Relaxed structures from a DFT study of O at the asymmetric 86° grain boundary (8 -9 1 5)/(4 -3 -1 -15) in hcp Ru

They can include metastable forms and reference structures, such as a clean host or a free molecule. Learned potentials proposed many of the starting structures, and made any amorphous part.

A form of the boundary (O16Ru228), relaxed in r2SCAN:
244
Lattice="9.7382 0 0.0032 0.3638 10.6345 0.0049 -5.0586 3.8214 31.3894" pbc="T T T"
Ru 4.483 9.542 0.02
Ru 7.106 9.275 0.233
Ru 5.607 7.102 0.291
Ru 6.736 4.657 0.547
Ru 8.228 6.832 0.5
Ru 7.859 2.221 0.799
Ru 9.364 4.39 0.752
Ru 0.745 1.953 1.011
Ru 9.346 10.406 1.061
Ru 0.734 7.959 1.315
Ru 2.235 10.137 1.277
Ru 1.87 5.522 1.585
Ru 3.356 7.7 1.551
Ru 2.995 3.076 1.838
Ru 4.489 5.252 1.814
Ru 4.129 0.625 2.103
Ru 5.614 2.811 2.059
Ru 6.747 0.37 2.316
Ru 5.61 8.818 2.36
Ru 6.747 6.37 2.636
Ru 8.241 8.552 2.599
Ru 7.862 3.941 2.884
Ru 9.362 6.111 2.855
Ru 9.02 1.482 3.135
Ru 0.759 3.695 3.111
Ru 1.901 1.205 3.343
Ru 0.749 9.647 3.411
Ru 3.375 9.407 3.649
Ru 1.869 7.239 3.73
Ru 4.506 6.986 3.881
Ru 3.011 4.819 3.957
Ru 4.137 2.343 4.21
Ru 5.616 4.55 4.185
Ru 6.775 2.085 4.402
Ru 5.606 10.557 4.474
Ru 6.722 8.11 4.732
Ru 8.25 10.272 4.669
Ru -0.41 7.815 4.93
Ru 7.874 5.656 5.006
Ru -0.742 3.216 5.243
Ru 0.76 5.385 5.211
Ru 0.367 0.78 5.391
Ru 1.873 2.956 5.387
Ru 1.831 8.927 5.736
Ru 3.372 11.083 5.756
Ru 2.986 6.534 5.967
Ru 4.443 8.741 6.003
Ru 4.132 4.021 6.29
Ru 5.576 6.262 6.289
Ru 6.758 3.793 6.433
Ru 5.286 1.673 6.514
Ru 7.831 1.307 6.711
Ru 6.783 9.767 6.708
Ru 7.787 7.446 7.043
Ru -0.363 9.606 7.046
Ru 0.391 2.364 7.395
Ru 1.951 4.582 7.468
Ru -0.782 4.673 7.462
O 4.145 7.405 7.481
Ru 2.925 2.148 7.646
O 1.426 8.721 7.718
O 6.465 6.272 8.105
O -0.554 6.523 8.097
Ru 4.954 10.681 8.256
O 0.721 11.156 8.27
Ru 2.522 10.255 8.555
O 7.524 1.388 8.823
Ru 6.666 4.463 8.889
O 2.08 6.017 8.983
O -0.904 9.306 8.98
Ru 4.114 3.862 9.058
Ru 6.877 9.064 9.131
Ru 4.343 8.395 9.3
Ru -1.101 2.893 9.502
Ru 1.442 3.246 9.519
Ru 1.773 7.935 9.647
Ru 5.828 2.07 9.692
Ru -0.807 7.318 9.918
Ru 3.324 1.512 10.105
Ru 6.245 6.731 10.121
Ru 0.995 11.527 10.315
Ru 3.642 6.091 10.364
Ru 8.184 10.85 10.51
Ru 0.996 5.524 10.665
Ru 5.47 10.295 10.841
Ru -1.542 4.957 10.925
Ru 2.898 9.716 11.098
Ru 5.529 4.283 11.186
Ru 0.291 9.145 11.387
Ru 2.952 3.717 11.498
Ru 7.397 8.536 11.649
Ru 0.236 3.118 11.717
Ru 4.758 7.921 11.847
Ru 7.392 2.494 11.932
Ru 4.802 1.91 12.176
Ru 2.152 7.345 12.205
Ru -0.474 6.741 12.423
Ru 2.528 11.953 12.456
Ru 6.636 6.154 12.692
Ru -0.106 11.351 12.672
Ru 4.039 5.569 12.918
Ru 7.025 10.763 12.94
Ru 1.396 4.962 13.196
Ru 4.399 10.172 13.237
Ru -1.235 4.371 13.454
Ru 1.778 9.577 13.473
Ru 5.901 3.762 13.721
Ru -0.839 9.003 13.787
Ru 3.286 3.16 13.995
Ru 6.265 8.385 14.014
Ru 0.659 2.567 14.243
Ru 3.661 7.806 14.29
Ru -1.967 1.977 14.492
Ru 1.019 7.199 14.555
Ru -1.591 6.608 14.797
Ru 5.532 12.027 14.772
Ru 2.895 11.421 15.006
Ru 5.523 6.011 15.058
Ru 2.908 5.417 15.329
Ru 0.279 10.847 15.277
Ru 7.39 10.238 15.511
Ru 0.275 4.817 15.574
Ru 4.779 9.653 15.812
Ru -2.337 4.232 15.875
Ru 4.775 3.623 16.109
Ru 2.146 9.053 16.057
Ru -0.469 8.459 16.328
Ru 2.158 3.049 16.38
Ru -0.478 2.443 16.614
Ru 6.645 7.862 16.589
Ru 4.035 7.271 16.831
Ru 7.021 12.493 16.895
Ru 1.393 6.664 17.096
Ru 4.395 11.903 17.144
Ru -1.211 6.086 17.372
Ru 1.768 11.31 17.391
Ru 5.893 5.467 17.599
Ru -0.847 10.708 17.665
Ru 3.276 4.893 17.913
Ru 6.289 10.099 17.932
Ru 0.655 4.298 18.149
Ru 3.658 9.508 18.19
Ru -1.971 3.707 18.446
Ru 1.015 8.901 18.468
Ru 5.159 3.119 18.714
Ru -1.582 8.316 18.694
Ru 2.526 2.517 18.93
Ru 5.528 7.729 18.964
Ru 2.902 7.125 19.181
Ru 0.252 12.56 19.21
Ru 0.296 6.549 19.539
Ru -2.338 11.976 19.455
Ru -2.343 5.934 19.738
Ru 4.818 11.352 19.669
Ru 2.102 10.753 19.888
Ru 4.763 5.325 20
Ru -0.475 10.187 20.2
Ru 2.156 4.754 20.289
Ru -0.416 4.175 20.545
Ru 6.595 9.513 20.461
Ru 4.057 8.946 20.721
Ru -3.13 3.62 20.876
Ru 1.412 8.379 21.022
Ru 4.059 2.943 21.071
Ru -1.191 7.739 21.265
Ru 1.73 12.958 21.281
Ru 5.86 7.152 21.468
Ru 3.281 6.535 21.74
Ru -0.774 12.4 21.694
Ru 3.612 11.224 21.868
Ru 6.155 11.577 21.884
Ru 0.711 6.075 22.086
Ru -1.823 5.406 22.256
Ru 0.94 10.608 22.328
O 5.958 5.164 22.406
O 2.974 8.453 22.404
Ru -1.612 10.007 22.497
O -2.47 13.082 22.563
Ru 2.532 4.215 22.831
O 4.333 3.314 23.117
Ru 0.1 3.789 23.13
O 5.608 7.947 23.289
O -1.411 8.198 23.282
O 3.628 5.749 23.668
Ru 2.129 12.322 23.74
O 0.909 7.065 23.905
Ru 5.836 9.797 23.924
Ru 3.103 9.888 23.918
Ru 4.663 12.106 23.991
Ru 5.417 4.864 24.341
Ru -2.734 7.024 24.343
Ru -1.729 4.703 24.679
Ru -2.778 13.163 24.676
Ru -0.232 12.797 24.872
Ru -1.704 10.677 24.953
Ru -0.522 8.208 25.097
Ru 0.921 10.449 25.096
Ru 0.611 5.729 25.383
Ru 2.067 7.936 25.419
Ru 1.682 3.387 25.63
Ru 3.223 5.543 25.651
Ru 3.18 11.514 25.999
Ru 4.687 13.69 25.995
Ru 5.796 11.254 26.143
Ru 4.294 9.085 26.176
Ru -2.82 8.814 26.38
Ru 5.464 6.655 26.456
Ru -3.196 4.198 26.717
Ru -1.669 6.36 26.654
Ru -0.552 3.913 26.912
Ru -1.721 12.385 26.984
Ru -0.562 9.92 27.201
Ru 0.917 12.127 27.176
Ru 2.042 9.651 27.429
Ru 0.548 7.484 27.505
Ru 1.679 5.063 27.737
Ru 3.185 7.231 27.656
Ru 4.305 4.823 27.976
Ru 3.153 13.265 28.043
Ru 4.295 10.775 28.275
Ru -3.966 12.988 28.252
Ru -4.308 8.359 28.531
Ru -2.808 10.529 28.502
Ru -3.187 5.918 28.787
Ru -1.693 8.1 28.75
Ru -0.556 5.652 29.026
Ru -1.694 14.1 29.07
Ru -0.56 11.659 29.327
Ru 0.925 13.845 29.283
Ru 2.059 11.394 29.548
Ru 0.564 9.218 29.572
Ru 1.698 6.77 29.835
Ru 3.184 8.948 29.801
Ru 2.819 4.333 30.109
Ru 4.32 6.511 30.071
Ru -4.292 4.064 30.325
Ru 4.309 12.517 30.375
Ru -4.31 10.08 30.634
Ru -2.805 12.249 30.587
Ru -1.683 9.813 30.84
Ru -3.174 7.638 30.886
Ru -0.553 7.368 31.095
Ru -2.052 5.195 31.153
Ru 0.571 4.928 31.366

A form of the boundary (O16Ru230), relaxed in r2SCAN:
246
Lattice="9.7382 0 0.0049 0.3638 10.6345 0.0089 -5.0095 3.8661 31.4664" pbc="T T T"
Ru 4.482 9.543 0.02
Ru 7.106 9.278 0.234
Ru 5.608 7.101 0.289
Ru 6.738 4.658 0.544
Ru 8.231 6.831 0.502
Ru 7.86 2.222 0.798
Ru 9.361 4.394 0.757
Ru 0.744 1.952 1.014
Ru 9.349 10.41 1.058
Ru 0.733 7.959 1.322
Ru 2.236 10.137 1.276
Ru 1.867 5.518 1.588
Ru 3.359 7.699 1.554
Ru 2.999 3.074 1.84
Ru 4.491 5.251 1.812
Ru 4.126 0.628 2.104
Ru 5.615 2.814 2.058
Ru 6.746 0.371 2.319
Ru 5.622 8.819 2.366
Ru 6.749 6.371 2.636
Ru 8.235 8.557 2.58
Ru 7.863 3.944 2.884
Ru 9.36 6.109 2.861
Ru 9.02 1.473 3.136
Ru 0.758 3.672 3.089
Ru 1.9 1.21 3.347
Ru 0.743 9.643 3.411
Ru 3.379 9.41 3.641
Ru 1.882 7.238 3.718
Ru 4.516 6.989 3.875
Ru 3.004 4.817 3.956
Ru 4.13 2.349 4.212
Ru 5.623 4.553 4.185
Ru 6.786 2.094 4.394
Ru 5.611 10.567 4.476
Ru 6.724 8.114 4.73
Ru 8.247 10.271 4.673
Ru 7.858 5.652 5.032
Ru -0.423 7.815 4.958
Ru -0.74 3.219 5.242
Ru 0.755 5.381 5.216
Ru 0.367 0.785 5.405
Ru 1.871 2.96 5.405
Ru 1.842 8.951 5.7
Ru 3.374 11.099 5.75
Ru 3.005 6.525 5.983
Ru 4.471 8.727 5.977
Ru 4.136 4.037 6.302
Ru 5.565 6.275 6.307
Ru 6.753 3.791 6.438
Ru 5.285 1.668 6.494
Ru 7.836 1.336 6.71
Ru 6.773 9.789 6.722
Ru -0.381 9.59 7.036
Ru 7.838 7.416 7.127
Ru 0.651 6.996 7.231
Ru 0.389 2.384 7.414
Ru 1.932 4.63 7.489
Ru -0.766 4.752 7.462
O 4.152 7.441 7.489
Ru 2.945 2.144 7.67
O 1.525 8.834 7.707
O 6.471 6.307 8.128
Ru 4.973 10.74 8.292
O 0.78 11.211 8.319
Ru 2.576 10.347 8.649
O 7.515 1.374 8.811
Ru 6.651 4.463 8.87
O 2.177 6.023 9.028
O -0.899 9.46 9.006
Ru 4.126 3.879 9.074
Ru 6.885 9.095 9.146
Ru 4.34 8.45 9.344
O -0.491 5.615 9.399
Ru -1.113 2.852 9.532
Ru 1.463 3.241 9.539
Ru -0.814 7.528 9.64
Ru 5.858 2.097 9.735
Ru 1.81 7.946 9.764
Ru 3.354 1.554 10.146
Ru 6.264 6.773 10.14
Ru 3.703 6.119 10.418
Ru 1.011 11.552 10.357
Ru 8.204 10.891 10.551
Ru 1.085 5.515 10.7
Ru -1.58 4.943 10.945
Ru 5.487 10.328 10.879
Ru 5.547 4.306 11.2
Ru 2.926 9.76 11.158
Ru 0.288 9.163 11.432
Ru 2.954 3.76 11.533
Ru 0.269 3.127 11.749
Ru 7.448 8.563 11.667
Ru 4.792 7.957 11.889
Ru 7.419 2.552 11.967
Ru 4.835 1.94 12.216
Ru 2.18 7.364 12.245
Ru -0.454 6.793 12.457
Ru 2.55 11.987 12.503
Ru 6.668 6.178 12.717
Ru -0.084 11.381 12.72
Ru 4.069 5.599 12.968
Ru 7.044 10.788 12.977
Ru 1.422 4.988 13.241
Ru 4.424 10.205 13.273
Ru -1.204 4.394 13.485
Ru 1.801 9.618 13.53
Ru 5.931 3.798 13.766
Ru -0.816 9.028 13.816
Ru 3.314 3.194 14.025
Ru 6.295 8.42 14.053
Ru 0.684 2.596 14.288
Ru 3.689 7.835 14.327
Ru -1.941 2.004 14.518
Ru 1.043 7.224 14.59
Ru -1.568 6.634 14.837
Ru 5.56 12.057 14.809
Ru 5.554 6.038 15.082
Ru 2.926 11.454 15.05
Ru 0.303 10.872 15.316
Ru 2.932 5.452 15.371
Ru 0.301 4.85 15.627
Ru 7.418 10.267 15.552
Ru 4.807 9.677 15.834
Ru -2.31 4.259 15.908
Ru 4.806 3.655 16.145
Ru 2.176 9.075 16.09
Ru 2.183 3.073 16.411
Ru -0.445 8.489 16.379
Ru 6.676 7.892 16.624
Ru -0.451 2.47 16.652
Ru 4.065 7.302 16.871
Ru 7.049 12.522 16.943
Ru 1.42 6.692 17.134
Ru 4.424 11.93 17.173
Ru -1.187 6.106 17.408
Ru 1.794 11.332 17.436
Ru 5.925 5.498 17.644
Ru -0.823 10.728 17.695
Ru 3.307 4.908 17.931
Ru 6.312 10.132 17.976
Ru 0.684 4.321 18.188
Ru 3.687 9.539 18.22
Ru -1.935 3.738 18.484
Ru 1.04 8.927 18.493
Ru 5.193 3.145 18.741
Ru -1.559 8.348 18.743
Ru 2.558 2.54 18.957
Ru 5.563 7.733 19.003
Ru 2.929 7.162 19.216
Ru 0.273 12.586 19.244
Ru -2.31 11.975 19.494
Ru 0.316 6.57 19.572
Ru 4.84 11.399 19.712
Ru -2.339 5.964 19.793
Ru 2.155 10.766 19.928
Ru 4.82 5.363 20.029
Ru 2.183 4.766 20.303
Ru -0.439 10.221 20.261
Ru 6.688 9.584 20.516
Ru -0.379 4.199 20.582
Ru 4.023 9.012 20.76
Ru -3.095 3.635 20.909
Ru 1.406 8.408 21.043
Ru 4.097 2.975 21.104
Ru -1.156 7.753 21.321
Ru 1.755 12.973 21.314
Ru 3.299 6.581 21.697
Ru -0.75 12.43 21.726
Ru 5.922 6.998 21.82
Ru 3.646 11.285 21.922
Ru 6.222 11.674 21.929
Ru 0.769 6.077 22.117
O 5.599 8.911 22.061
Ru -1.777 5.431 22.315
O 2.931 8.503 22.433
Ru 0.982 10.648 22.387
O 6.008 5.066 22.455
Ru -1.543 10.063 22.591
O -2.406 13.152 22.65
Ru 2.532 4.179 22.812
O 4.329 3.316 23.141
Ru 0.135 3.787 23.169
O -1.362 8.22 23.333
O 3.584 5.693 23.754
Ru 2.164 12.382 23.791
O 0.957 7.086 23.971
Ru 5.874 9.774 23.998
Ru 3.176 9.896 23.972
Ru 4.719 12.143 24.046
Ru 4.457 7.531 24.23
Ru -2.729 7.111 24.334
Ru 5.489 4.937 24.425
Ru -1.665 4.737 24.739
Ru -2.728 13.191 24.751
Ru -1.645 10.735 25.023
Ru -0.176 12.858 24.967
Ru -0.456 8.252 25.154
Ru 0.972 10.489 25.159
Ru 0.638 5.799 25.484
Ru 2.103 8.001 25.477
Ru 1.734 3.428 25.71
Ru 3.266 5.575 25.76
Ru 3.238 11.567 26.056
Ru 4.742 13.742 26.055
Ru 4.354 9.145 26.244
Ru -3.89 11.308 26.214
Ru -2.749 8.874 26.429
Ru 5.531 6.711 26.503
Ru -1.616 6.412 26.731
Ru -3.138 4.256 26.788
Ru -0.502 3.96 26.985
Ru -1.677 12.433 27.067
Ru 0.979 12.177 27.248
Ru -0.515 9.973 27.276
Ru 2.104 9.709 27.505
Ru 0.592 7.538 27.586
Ru 3.226 7.289 27.743
Ru 1.729 5.116 27.82
Ru 4.365 4.884 28.05
Ru 3.209 13.316 28.114
Ru -3.911 13.054 28.325
Ru 4.351 10.855 28.372
Ru -4.252 8.417 28.6
Ru -2.755 10.582 28.577
Ru -1.641 8.155 28.825
Ru -3.127 5.97 28.881
Ru -0.514 5.707 29.095
Ru -1.637 14.156 29.142
Ru -0.506 11.713 29.403
Ru 0.982 13.898 29.357
Ru 0.618 9.276 29.649
Ru 2.109 11.452 29.621
Ru 1.749 6.827 29.907
Ru 3.241 9.008 29.873
Ru 4.376 6.568 30.139
Ru 2.872 4.389 30.184
Ru -4.24 4.117 30.403
Ru 4.365 12.574 30.447
Ru -4.252 10.132 30.704
Ru -2.751 12.304 30.663
Ru -1.629 9.869 30.917
Ru -3.123 7.696 30.959
Ru -1.997 5.249 31.226
Ru -0.5 7.425 31.171
Ru 0.627 4.984 31.44

A form of the boundary (O16Ru228), relaxed in r2SCAN:
244
Lattice="9.7382 0 0.0082 0.3638 10.6345 0.0063 -5.1476 3.7871 31.3027" pbc="T T T"
Ru 4.484 9.544 0.021
Ru 7.109 9.277 0.237
Ru 5.609 7.103 0.29
Ru 6.737 4.657 0.544
Ru 8.232 6.83 0.503
Ru 7.859 2.224 0.796
Ru 9.362 4.395 0.756
Ru 0.742 1.952 1.012
Ru 9.35 10.405 1.06
Ru 0.733 7.958 1.322
Ru 2.236 10.136 1.273
Ru 1.867 5.521 1.588
Ru 3.356 7.702 1.554
Ru 2.994 3.075 1.836
Ru 4.49 5.251 1.811
Ru 4.127 0.624 2.101
Ru 5.61 2.811 2.053
Ru 6.749 0.368 2.319
Ru 5.625 8.818 2.369
Ru 6.753 6.37 2.636
Ru 8.242 8.551 2.59
Ru 7.861 3.944 2.88
Ru 9.365 6.111 2.868
Ru 9.021 1.481 3.141
Ru 0.758 3.681 3.094
Ru 1.901 1.21 3.342
Ru 0.746 9.64 3.411
Ru 3.381 9.401 3.645
Ru 1.867 7.241 3.734
Ru 4.511 6.99 3.869
Ru 3 4.82 3.954
Ru 4.132 2.354 4.205
Ru 5.622 4.555 4.171
Ru 6.781 2.09 4.393
Ru 5.614 10.562 4.469
Ru 6.731 8.113 4.729
Ru 8.247 10.265 4.674
Ru 7.863 5.655 5.022
Ru -0.412 7.81 4.982
Ru -0.743 3.214 5.226
Ru 0.745 5.395 5.237
Ru 0.363 0.777 5.388
Ru 1.868 2.951 5.386
Ru 1.837 8.96 5.74
Ru 3.374 11.094 5.722
Ru 2.988 6.523 5.981
Ru 4.462 8.725 5.98
Ru 4.129 4.037 6.278
Ru 5.56 6.268 6.271
Ru 6.753 3.797 6.422
Ru 5.28 1.674 6.488
Ru 7.826 1.321 6.702
Ru 6.78 9.767 6.713
Ru 7.885 7.351 7.147
Ru -0.385 9.601 7.075
Ru 0.373 2.373 7.372
Ru 0.707 6.887 7.425
Ru 1.92 4.632 7.499
Ru -0.781 4.749 7.529
O 4.123 7.41 7.476
Ru 2.924 2.101 7.647
O 1.471 8.793 7.715
O 6.423 6.278 8.077
Ru 4.967 10.707 8.243
O 0.699 11.163 8.239
Ru 2.551 10.36 8.487
O 7.503 1.373 8.805
Ru 6.636 4.442 8.834
Ru 4.097 3.857 8.995
O 2.011 6.094 8.962
O -0.891 9.302 9.035
Ru 6.835 9.011 9.102
Ru 4.325 8.402 9.256
Ru -1.124 2.887 9.45
Ru 1.434 3.223 9.485
Ru 5.815 2.069 9.682
Ru -0.901 7.215 9.692
Ru 3.297 1.496 10.088
Ru 6.258 6.709 10.102
Ru 3.658 6.029 10.308
Ru 0.958 11.537 10.282
O 1.694 8.299 10.448
Ru 8.146 10.818 10.483
Ru 0.929 5.479 10.573
Ru 5.437 10.281 10.814
Ru -1.594 4.94 10.869
Ru 2.895 9.744 11.042
Ru 5.479 4.272 11.144
Ru 0.154 9.126 11.339
Ru 2.921 3.71 11.466
Ru 7.381 8.516 11.613
Ru 0.199 3.115 11.674
Ru 4.726 7.897 11.794
Ru 7.359 2.485 11.891
Ru 4.774 1.902 12.15
Ru 2.112 7.293 12.122
Ru -0.525 6.718 12.368
Ru 2.491 11.937 12.424
Ru -0.139 11.348 12.645
Ru 6.605 6.136 12.661
Ru 3.995 5.56 12.869
Ru 6.984 10.754 12.912
Ru 1.36 4.955 13.136
Ru 4.357 10.148 13.18
Ru -1.273 4.359 13.411
Ru 1.737 9.57 13.435
Ru 5.871 3.749 13.69
Ru -0.87 8.976 13.718
Ru 3.251 3.143 13.948
Ru 6.224 8.369 13.972
Ru 0.623 2.558 14.206
Ru 3.614 7.784 14.236
Ru -2.003 1.962 14.437
Ru 0.993 7.177 14.491
Ru 5.494 12.009 14.732
Ru -1.625 6.597 14.766
Ru 5.479 5.992 15.011
Ru 2.862 11.407 14.972
Ru 0.241 10.827 15.233
Ru 2.87 5.41 15.297
Ru 0.24 4.802 15.522
Ru 7.357 10.217 15.467
Ru -2.376 4.222 15.83
Ru 4.74 9.637 15.775
Ru 2.111 9.029 15.999
Ru 4.74 3.612 16.064
Ru 2.119 3.032 16.324
Ru -0.498 8.448 16.285
Ru 6.606 7.842 16.531
Ru -0.514 2.43 16.564
Ru 3.988 7.262 16.806
Ru 6.984 12.477 16.86
Ru 1.366 6.655 17.061
Ru 4.357 11.881 17.091
Ru -1.243 6.07 17.324
Ru 1.73 11.296 17.349
Ru 5.85 5.463 17.579
Ru -0.89 10.69 17.606
Ru 3.244 4.869 17.862
Ru 6.253 10.08 17.886
Ru 0.624 4.291 18.117
Ru 3.621 9.484 18.161
Ru -2.003 3.686 18.385
Ru 0.986 8.879 18.427
Ru -1.624 8.304 18.636
Ru 5.12 3.091 18.652
Ru 2.489 2.502 18.872
Ru 5.506 7.721 18.929
Ru 0.207 12.537 19.147
Ru 2.869 7.147 19.175
Ru -2.378 11.954 19.406
Ru 0.255 6.542 19.503
Ru 4.782 11.324 19.623
Ru -2.4 5.923 19.684
Ru 2.06 10.729 19.831
Ru 4.826 5.313 19.957
Ru -0.498 10.168 20.152
Ru 2.086 4.695 20.255
Ru 6.575 9.499 20.428
Ru -0.457 4.159 20.483
Ru 4.052 8.96 20.723
Ru -3.166 3.621 20.814
O 3.287 6.14 20.849
Ru 4.023 2.902 21.015
Ru 1.322 8.411 20.989
Ru -1.278 7.73 21.195
Ru 1.684 12.943 21.209
Ru 5.882 7.224 21.605
Ru -0.835 12.371 21.615
Ru 3.547 11.216 21.812
Ru 6.105 11.552 21.847
Ru 0.656 6.037 22.041
Ru -1.855 5.428 22.195
O 5.871 5.137 22.261
O 2.97 8.346 22.335
Ru 0.884 10.582 22.302
Ru -1.655 9.997 22.463
O -2.523 13.067 22.491
Ru 2.43 4.079 22.81
O 4.282 3.276 23.058
Ru 0.014 3.732 23.054
O -1.443 8.161 23.22
O 3.509 5.647 23.581
Ru 2.057 12.338 23.649
O 0.858 7.029 23.82
Ru 5.762 9.691 23.768
Ru 3.06 9.808 23.797
Ru 4.274 7.552 23.872
Ru 4.607 12.066 23.925
Ru 5.366 4.838 24.222
Ru -2.904 7.088 24.15
Ru -1.799 4.672 24.584
Ru -2.846 13.118 24.595
Ru -0.299 12.765 24.809
Ru -1.773 10.642 24.874
Ru -0.579 8.171 25.026
Ru 0.852 10.402 25.018
Ru 0.518 5.714 25.317
Ru 1.993 7.916 25.316
Ru 1.606 3.345 25.574
Ru 3.144 5.479 25.556
Ru 3.113 11.488 25.911
Ru 4.618 13.663 25.909
Ru 4.236 9.044 26.06
Ru 5.724 11.225 26.071
Ru 5.393 6.629 26.314
Ru -2.883 8.784 26.275
Ru -3.266 4.174 26.623
Ru -1.75 6.326 26.568
Ru -0.634 3.877 26.828
Ru -1.801 12.349 26.903
Ru -0.641 9.884 27.126
Ru 0.849 12.085 27.091
Ru 1.981 9.62 27.343
Ru 0.469 7.449 27.427
Ru 3.114 7.198 27.562
Ru 1.6 5.038 27.652
Ru 4.235 4.799 27.886
Ru 3.08 13.229 27.955
Ru 4.223 10.758 28.202
Ru -4.04 12.958 28.155
Ru -4.384 8.328 28.429
Ru -2.88 10.495 28.417
Ru -3.262 5.888 28.707
Ru -1.772 8.069 28.661
Ru -0.644 5.622 28.928
Ru -1.769 14.071 28.978
Ru -0.63 11.628 29.244
Ru 0.853 13.816 29.196
Ru 0.491 9.189 29.486
Ru 1.987 11.364 29.461
Ru 1.624 6.737 29.743
Ru 3.114 8.918 29.708
Ru 2.745 4.303 30.024
Ru 4.248 6.481 29.975
Ru -4.369 4.034 30.237
Ru 4.238 12.487 30.284
Ru -4.381 10.044 30.54
Ru -2.878 12.216 30.501
Ru -3.251 7.609 30.793
Ru -1.757 9.782 30.753
Ru -0.628 7.337 31.007
Ru -2.128 5.162 31.059
Ru 0.497 4.895 31.276
